Relaxed structures from a DFT study of P on Ga's site at the As core of the 90° Shockley partial in GaAs (F-43m)

They can include metastable forms and reference structures, such as a clean host or a free molecule. Learned potentials proposed many of the starting structures, and made any amorphous part.

The defect in the dipole's cell (As288Ga287P), relaxed in r2SCAN:
576
Lattice="19.6274 -19.6999 0.0151 21.968 19.6999 -0.0305 0 0 16.0337" pbc="T T T"
As 10.976 -10.293 0.007
Ga 20.28 -9.445 0.003
As 20.318 -6.986 0.007
As 27.202 -6.986 0.004
Ga 22.636 -6.155 0.006
Ga 29.506 -6.206 0.016
Ga 8.6 -6.124 0.008
As 29.559 -3.761 0.03
As 8.509 -3.665 0.01
As 22.752 -3.698 0.011
Ga 3.818 -2.864 0.002
Ga 18.191 -2.877 0.003
Ga 25.067 -2.861 0.008
As 18.527 -0.432 0.004
As 25.336 -0.408 0.014
As 38.198 -0.395 -0.004
Ga 1.122 0.429 0.004
Ga 20.847 0.419 -0.006
Ga 27.65 0.435 -0.012
As 35.467 2.679 -0.01
As 21.131 2.869 0.001
As 28.091 2.865 0.017
As 14.356 2.998 -0.009
Ga 16.639 3.746 0
Ga 23.459 3.708 0.006
As 30.565 6.105 0.024
As 16.709 6.181 0
As 23.574 6.164 -0.002
Ga 19.002 6.989 -0.007
Ga 25.901 6.985 0.005
As 19.023 9.437 -0.012
As 25.942 9.445 -0.008
Ga 14.434 10.203 0.018
Ga 21.319 10.264 -0.017
Ga 28.269 10.263 0
As 28.248 12.727 -0.017
Ga 31.854 -2.994 0.116
As 3.459 -0.412 0.066
Ga 7.911 0.404 0.054
Ga 30.494 3.625 0.057
As 14.409 12.64 0.05
As 32.235 -0.588 0.348
Ga 13.891 0.615 0.268
Ga 11.643 0.61 1.306
As 34.738 -0.484 1.68
As 12.243 -3.577 1.85
Ga 12.18 -6.062 1.937
Ga 35.139 -2.937 1.924
As 10.966 2.932 1.895
Ga 8.709 7.025 1.944
As 16.995 -16.804 2.014
Ga 19.303 -15.974 2.009
As 19.17 -13.529 2.006
As 26.05 -13.496 1.986
Ga 14.458 -12.773 2.006
Ga 21.478 -12.709 2.005
As 14.46 -10.286 1.998
As 21.439 -10.257 2.005
As 28.316 -10.242 1.988
Ga 30.629 -9.486 1.998
Ga 9.816 -9.409 2.014
Ga 16.794 -9.447 2.01
Ga 23.742 -9.428 2.007
As 30.627 -7.055 2.005
As 16.837 -6.978 2.017
As 23.768 -6.978 2.008
As 9.832 -6.912 2.006
Ga 19.175 -6.16 2.014
Ga 26.074 -6.169 2.005
As 5.031 -3.668 2.014
As 19.3 -3.7 2.024
As 26.158 -3.716 2.008
Ga 21.636 -2.862 2.017
Ga 28.459 -2.92 2.016
Ga 14.687 -2.818 1.98
As 28.711 -0.466 1.971
As 21.91 -0.41 2.027
Ga 17.5 0.405 2.038
Ga 24.236 0.441 2.014
Ga 39.316 0.463 2.013
As 4.242 2.878 1.993
As 17.712 2.862 2.005
As 24.599 2.883 2.017
Ga 34.108 3.488 2.018
Ga 20.014 3.695 2.01
Ga 26.964 3.699 2.033
Ga 6.496 3.763 1.957
Ga 13.209 3.821 1.968
As 34.098 6.012 1.963
As 13.268 6.24 1.998
As 20.125 6.151 1.999
As 27.065 6.161 2.014
Ga 29.417 6.95 2.035
Ga 15.575 6.979 2.005
Ga 22.431 6.988 2.003
As 15.586 9.413 2.012
As 22.471 9.447 1.991
As 29.455 9.435 2.006
Ga 17.87 10.245 1.989
Ga 24.784 10.275 1.995
As 17.834 12.697 1.972
As 24.764 12.736 1.983
Ga 20.119 13.524 1.973
Ga 27.082 13.571 1.989
As 20.014 15.985 1.958
Ga 22.297 16.814 1.96
As 21.985 19.274 1.962
Ga 32.909 -6.239 2.081
Ga 7.353 -2.794 2.055
As 15.206 -0.405 2.063
Ga 4.655 0.431 2.055
As 31.666 2.729 2.079
As 32.879 -3.79 2.158
As 7.037 -0.339 2.197
Ga 31.023 0.318 2.28
As 11.755 -0.364 3.638
Ga 35.852 0.442 3.812
Ga 11.194 -2.756 3.91
As 38.18 -0.433 3.942
Ga 9.857 3.808 3.923
As 9.846 6.24 3.941
As 20.445 -16.819 4.013
Ga 22.737 -15.988 4.016
As 15.682 -13.531 4.009
As 22.62 -13.539 4.01
Ga 18.006 -12.711 4.011
Ga 24.912 -12.714 4.005
As 10.983 -10.286 4.008
As 17.974 -10.256 4.01
As 24.869 -10.269 4.007
Ga 27.165 -9.469 3.997
Ga 13.303 -9.402 3.995
Ga 20.294 -9.437 4.011
As 20.331 -6.981 4.013
As 27.164 -7.037 4.007
As 13.325 -6.911 3.977
Ga 29.473 -6.32 4.006
Ga 15.681 -6.118 4.02
Ga 22.645 -6.15 4.013
Ga 8.678 -6.01 4.017
As 29.467 -3.908 3.996
As 15.778 -3.651 4.033
As 22.763 -3.695 4.016
As 36.246 -3.741 3.957
As 8.704 -3.5 4.023
Ga 3.794 -2.875 4.005
Ga 18.161 -2.856 4.028
Ga 25.077 -2.868 4.014
As 3.456 -0.419 4.008
As 25.34 -0.416 4.011
Ga 1.141 0.429 3.987
Ga 27.65 0.4 3.961
As 28.135 2.831 4.032
As 14.28 2.87 3.958
As 21.139 2.872 4.019
As 35.44 2.857 3.986
As 7.573 3.002 3.987
Ga 16.577 3.676 4.002
Ga 23.466 3.713 4.02
Ga 37.763 3.721 3.975
As 16.681 6.129 4.004
As 30.59 6.079 4.048
As 23.585 6.173 4.009
Ga 32.936 6.912 3.985
Ga 12.138 7.025 4
Ga 18.977 6.96 3.999
Ga 25.913 7.002 4.013
As 19.012 9.414 3.987
As 12.132 9.453 4.006
As 25.964 9.47 4
Ga 14.441 10.206 4.014
Ga 21.307 10.252 3.992
Ga 28.298 10.306 4.001
As 14.429 12.638 4.036
As 21.277 12.71 3.979
As 28.307 12.789 3.989
Ga 16.692 13.501 3.977
Ga 23.577 13.535 3.982
As 23.465 15.99 3.97
Ga 18.874 16.809 3.964
As 18.503 -0.411 4.095
Ga 14.054 0.396 4.051
Ga 20.844 0.422 4.064
Ga 30.565 3.586 4.095
Ga 31.683 -3.033 4.18
Ga 8.07 0.613 4.281
As 31.169 -0.635 4.663
Ga 10.311 0.601 5.331
As 28.909 -0.601 5.8
As 34.835 -0.474 5.798
As 10.937 2.926 5.905
As 16.97 -16.817 6.01
Ga 19.28 -15.986 6.017
As 19.167 -13.533 6.018
As 26.044 -13.497 6.024
Ga 14.507 -12.7 6.014
Ga 21.475 -12.715 6.018
As 21.438 -10.26 6.017
As 28.311 -10.251 6.003
As 14.487 -10.235 6
Ga 30.613 -9.471 6.028
Ga 9.819 -9.407 6.015
Ga 16.819 -9.423 6.013
Ga 23.74 -9.433 6.011
As 16.86 -6.964 6.01
As 23.766 -6.984 6.017
As 30.61 -7.041 6.034
As 9.832 -6.913 6.018
Ga 19.195 -6.151 6.018
Ga 26.073 -6.187 6.015
Ga 12.177 -6.061 6.002
As 5.003 -3.694 6.005
As 19.326 -3.696 6.019
As 26.148 -3.74 6.021
As 12.23 -3.572 6.003
Ga 28.452 -3.004 5.989
Ga 21.664 -2.86 6.027
Ga 35.096 -2.939 5.952
Ga 7.313 -2.816 6.007
As 22 -0.414 6.044
Ga 4.477 0.423 6.049
Ga 24.331 0.438 6.046
Ga 39.313 0.435 5.953
As 4.234 2.883 6.011
As 17.686 2.86 6.016
As 24.618 2.887 6.024
Ga 13.228 3.718 5.97
Ga 20 3.69 6.014
Ga 26.977 3.697 6.014
Ga 34.234 3.686 6.022
Ga 6.499 3.763 6.017
As 20.115 6.149 6.007
As 34.156 6.148 5.994
As 13.252 6.168 5.99
As 27.074 6.161 6.015
Ga 8.71 7.011 5.963
Ga 15.554 6.954 6.004
Ga 22.424 6.984 6.007
Ga 29.42 6.966 6.028
As 15.578 9.394 6.01
As 22.465 9.442 5.998
As 29.455 9.446 6.007
Ga 17.869 10.222 5.988
Ga 24.778 10.267 5.999
As 17.847 12.669 5.967
As 24.752 12.725 5.989
Ga 20.125 13.524 5.983
Ga 27.068 13.552 5.985
As 20.029 15.981 5.968
Ga 22.306 16.826 5.976
As 22.019 19.288 5.966
Ga 32.911 -6.292 6.055
As 32.886 -3.862 6.101
Ga 14.642 -2.788 6.06
As 6.758 -0.403 6.091
Ga 17.317 0.416 6.088
As 31.911 2.815 6.106
As 14.924 -0.337 6.204
Ga 32.601 0.431 6.315
As 10.194 -0.392 7.643
Ga 35.956 0.383 7.793
As 36.253 -3.807 7.931
Ga 10.819 -2.782 7.911
Ga 9.871 3.776 7.926
As 20.432 -16.821 8.026
Ga 22.724 -15.989 8.026
As 15.681 -13.532 8.019
As 22.625 -13.532 8.023
Ga 18.002 -12.707 8.024
Ga 24.908 -12.669 8.017
As 10.984 -10.257 8.027
As 17.974 -10.248 8.022
As 24.883 -10.226 8.018
Ga 13.316 -9.417 8.009
Ga 20.296 -9.429 8.023
Ga 27.187 -9.423 8.007
As 20.336 -6.97 8.027
As 27.212 -6.975 8.021
As 13.359 -6.945 7.987
Ga 29.517 -6.183 8.037
Ga 8.601 -6.126 8.026
Ga 15.709 -6.141 8.018
Ga 22.657 -6.143 8.027
As 8.508 -3.666 8.029
As 15.837 -3.686 8.016
As 22.789 -3.683 8.031
As 29.579 -3.726 8.034
Ga 3.817 -2.863 8.024
Ga 18.199 -2.869 8.027
Ga 25.117 -2.852 8.032
As 18.541 -0.425 8.03
As 25.563 -0.414 7.986
As 38.25 -0.44 7.95
Ga 1.124 0.424 8.045
Ga 20.868 0.421 8.025
Ga 27.983 0.416 8
As 35.446 2.815 7.994
As 7.627 2.883 7.998
As 21.135 2.873 8.019
As 28.194 2.864 7.996
As 14.351 2.998 8.008
Ga 16.634 3.75 8.016
Ga 23.463 3.711 8.018
Ga 37.75 3.71 7.993
As 30.602 6.107 8.024
As 9.838 6.21 7.963
As 16.705 6.184 8.014
As 23.575 6.168 8.014
Ga 12.134 6.99 7.993
Ga 18.997 6.994 8.009
Ga 25.904 6.984 8.013
Ga 32.938 6.955 8.002
As 12.129 9.422 8.006
As 19.021 9.44 8.001
As 25.943 9.445 8.006
Ga 14.437 10.185 8.015
Ga 21.317 10.266 8.002
Ga 28.27 10.267 8.009
As 14.423 12.613 8.032
As 21.284 12.72 7.993
As 28.246 12.73 7.998
Ga 16.699 13.453 7.967
Ga 23.585 13.547 7.994
As 23.481 16.002 7.986
Ga 18.865 16.794 7.966
As 3.462 -0.412 8.091
Ga 7.903 0.403 8.076
Ga 30.596 3.62 8.069
Ga 31.903 -3.033 8.164
Ga 13.882 0.616 8.285
As 32.508 -0.639 8.561
Ga 11.636 0.609 9.326
As 34.771 -0.65 9.652
As 12.243 -3.575 9.869
Ga 35.13 -3.066 9.947
As 10.964 2.931 9.912
As 16.97 -16.821 10.022
Ga 19.277 -15.983 10.029
As 19.167 -13.532 10.026
As 26.046 -13.498 10.006
Ga 14.467 -12.745 10.022
Ga 21.476 -12.708 10.025
As 14.469 -10.265 10.02
As 21.446 -10.253 10.025
As 28.306 -10.246 10.009
Ga 30.61 -9.485 10.023
Ga 9.82 -9.407 10.042
Ga 16.803 -9.434 10.028
Ga 23.75 -9.418 10.026
As 30.604 -7.054 10.037
As 16.848 -6.966 10.036
As 23.789 -6.965 10.029
As 9.833 -6.91 10.029
Ga 19.187 -6.15 10.032
Ga 12.181 -6.06 9.959
Ga 26.097 -6.146 10.027
As 5.027 -3.668 10.037
As 19.322 -3.69 10.041
As 26.214 -3.688 10.036
Ga 21.664 -2.853 10.032
Ga 14.685 -2.815 9.998
As 22.002 -0.406 10.024
Ga 24.374 0.427 9.995
Ga 39.263 0.428 9.989
As 4.24 2.876 10.014
As 17.71 2.868 10.021
As 24.628 2.88 10.01
Ga 34.139 3.569 9.996
Ga 20.012 3.702 10.023
Ga 26.991 3.683 10.012
Ga 6.493 3.761 9.976
Ga 13.207 3.82 9.986
As 34.105 6.068 9.995
As 13.267 6.238 10.015
As 20.121 6.158 10.015
As 27.079 6.152 10.009
Ga 8.703 7.022 9.963
Ga 15.573 6.978 10.02
Ga 22.429 6.991 10.017
Ga 29.424 6.963 10.025
As 15.582 9.41 10.024
As 29.457 9.444 10.011
As 22.468 9.45 10.01
Ga 17.869 10.237 10.007
Ga 24.783 10.276 10.009
As 17.834 12.683 9.993
As 24.76 12.737 10.003
Ga 20.116 13.522 9.994
Ga 27.08 13.57 10.008
As 20.01 15.975 9.978
Ga 22.285 16.819 9.985
As 21.955 19.275 9.997
Ga 32.913 -6.348 10.071
Ga 28.529 -2.885 10.055
Ga 7.349 -2.796 10.076
As 15.202 -0.403 10.078
As 28.946 -0.439 10.088
Ga 4.644 0.427 10.086
Ga 17.494 0.411 10.051
As 31.71 2.804 10.123
As 32.902 -3.942 10.152
As 7.029 -0.341 10.221
Ga 31.283 0.383 10.38
As 11.755 -0.366 11.655
Ga 11.193 -2.757 11.928
As 38.055 -0.448 11.924
Ga 35.644 0.329 11.876
Ga 9.856 3.807 11.94
As 20.443 -16.821 12.026
Ga 22.736 -15.986 12.033
As 15.658 -13.561 12.023
As 22.622 -13.535 12.029
Ga 17.986 -12.727 12.027
Ga 24.915 -12.703 12.024
As 10.985 -10.296 12.042
As 17.968 -10.267 12.027
As 24.879 -10.253 12.027
Ga 13.3 -9.407 12.02
Ga 20.29 -9.44 12.028
Ga 27.176 -9.44 12.019
As 20.337 -6.982 12.03
As 27.191 -6.998 12.033
As 13.325 -6.915 11.998
Ga 29.494 -6.229 12.045
Ga 15.681 -6.12 12.037
Ga 22.654 -6.143 12.031
Ga 8.677 -6.011 12.037
As 36.235 -3.779 11.995
As 15.78 -3.651 12.048
As 22.788 -3.688 12.032
As 8.704 -3.501 12.042
Ga 3.785 -2.875 12.029
Ga 18.164 -2.855 12.037
Ga 25.111 -2.853 12.038
As 3.43 -0.421 12.039
As 25.428 -0.404 12.034
Ga 1.104 0.422 12.017
Ga 20.864 0.42 12.042
Ga 27.765 0.434 12.044
As 35.388 2.784 11.969
As 14.281 2.87 11.974
As 21.146 2.873 12.022
As 28.116 2.874 12.045
As 7.574 3 12.004
Ga 16.577 3.682 12.019
Ga 23.477 3.707 12.018
Ga 37.713 3.683 11.979
As 16.679 6.136 12.024
As 9.845 6.237 11.957
As 23.589 6.169 12.015
Ga 32.936 6.898 12.023
Ga 12.135 7.02 12.016
Ga 18.977 6.963 12.019
Ga 25.918 6.994 12.014
As 12.129 9.446 12.02
As 19.008 9.416 12.011
As 25.965 9.463 12.008
Ga 14.443 10.184 12.037
Ga 21.304 10.255 12.014
Ga 28.297 10.303 12.014
As 21.269 12.713 12.004
As 28.307 12.786 12.005
Ga 16.686 13.477 12.001
Ga 23.57 13.535 12.003
As 23.455 15.991 11.993
Ga 18.845 16.808 11.97
As 29.533 -3.791 12.062
As 18.515 -0.41 12.092
Ga 14.053 0.397 12.067
Ga 30.504 3.664 12.097
As 30.573 6.13 12.052
As 14.427 12.605 12.06
Ga 31.816 -3.051 12.157
Ga 8.072 0.611 12.299
As 32.269 -0.68 12.382
Ga 10.314 0.602 13.347
As 34.459 -0.479 13.857
Ga 39.206 0.425 13.922
As 10.939 2.927 13.921
As 16.966 -16.826 14
Ga 19.282 -15.992 14.024
As 19.159 -13.541 14.031
As 26.044 -13.498 14.04
Ga 14.449 -12.781 14.026
Ga 21.471 -12.715 14.034
As 14.459 -10.294 14.019
As 21.438 -10.26 14.034
As 28.309 -10.253 14.018
Ga 16.794 -9.457 14.028
Ga 30.608 -9.475 14.037
Ga 9.817 -9.412 14.038
Ga 23.743 -9.423 14.028
As 16.845 -6.99 14.025
As 23.776 -6.971 14.036
As 30.606 -7.048 14.049
As 9.831 -6.916 14.038
Ga 19.182 -6.165 14.03
Ga 26.084 -6.153 14.037
Ga 12.176 -6.064 14.02
As 5.004 -3.698 14.021
As 19.315 -3.708 14.028
As 12.231 -3.575 14.019
Ga 21.652 -2.868 14.03
Ga 35.062 -2.896 13.95
Ga 7.313 -2.816 14.024
As 21.971 -0.419 14.035
Ga 24.289 0.44 14.022
As 4.237 2.882 14.024
As 17.691 2.86 14.028
As 24.6 2.887 14.034
Ga 34.101 3.44 14
Ga 13.23 3.716 13.987
Ga 20.007 3.686 14.023
Ga 26.95 3.714 14.041
Ga 6.501 3.763 14.032
As 34.103 5.984 14.03
As 20.119 6.146 14.022
As 13.255 6.165 14.006
As 27.061 6.173 14.031
Ga 8.709 7.009 13.978
Ga 15.554 6.957 14.03
Ga 22.429 6.977 14.02
Ga 29.406 6.977 14.049
As 15.575 9.398 14.044
As 22.467 9.436 14.013
As 29.45 9.453 14.027
Ga 17.866 10.224 14.015
Ga 24.781 10.26 14.013
As 17.836 12.672 14.001
As 24.752 12.719 14.003
Ga 20.111 13.533 14.007
Ga 27.069 13.547 14.003
As 20.003 16 13.988
Ga 22.287 16.827 13.997
As 21.944 19.285 13.999
Ga 32.911 -6.319 14.082
As 32.888 -3.911 14.141
As 26.187 -3.699 14.051
Ga 28.494 -2.889 14.064
Ga 14.642 -2.789 14.073
As 6.758 -0.403 14.107
As 28.795 -0.444 14.087
Ga 4.478 0.421 14.061
Ga 17.323 0.415 14.091
As 31.655 2.743 14.1
As 14.928 -0.338 14.215
Ga 31.152 0.306 14.279
As 10.2 -0.391 15.656
As 36.205 -3.769 15.946
Ga 10.821 -2.781 15.926
P 35.913 0.297 15.88
Ga 9.873 3.777 15.942
As 20.437 -16.818 16.034
Ga 22.729 -15.988 16.037
As 15.651 -13.583 16.032
As 22.625 -13.533 16.037
Ga 17.983 -12.736 16.036
Ga 24.908 -12.672 16.031
As 17.956 -10.273 16.037
As 24.879 -10.23 16.034
Ga 13.304 -9.441 16.022
Ga 27.183 -9.431 16.022
As 13.352 -6.963 16.002
Ga 15.7 -6.154 16.031
As 15.831 -3.695 16.029
As 7.63 2.884 16.013
Ga 37.782 3.658 15.997
As 9.841 6.211 15.977
Ga 32.917 6.904 16.011
Ga 12.138 6.988 16.007
As 12.134 9.42 16.014
As 21.284 12.721 16.006
Ga 16.681 13.478 15.992
Ga 23.587 13.543 16.008
As 23.482 16 15.995
Ga 18.824 16.78 15.996
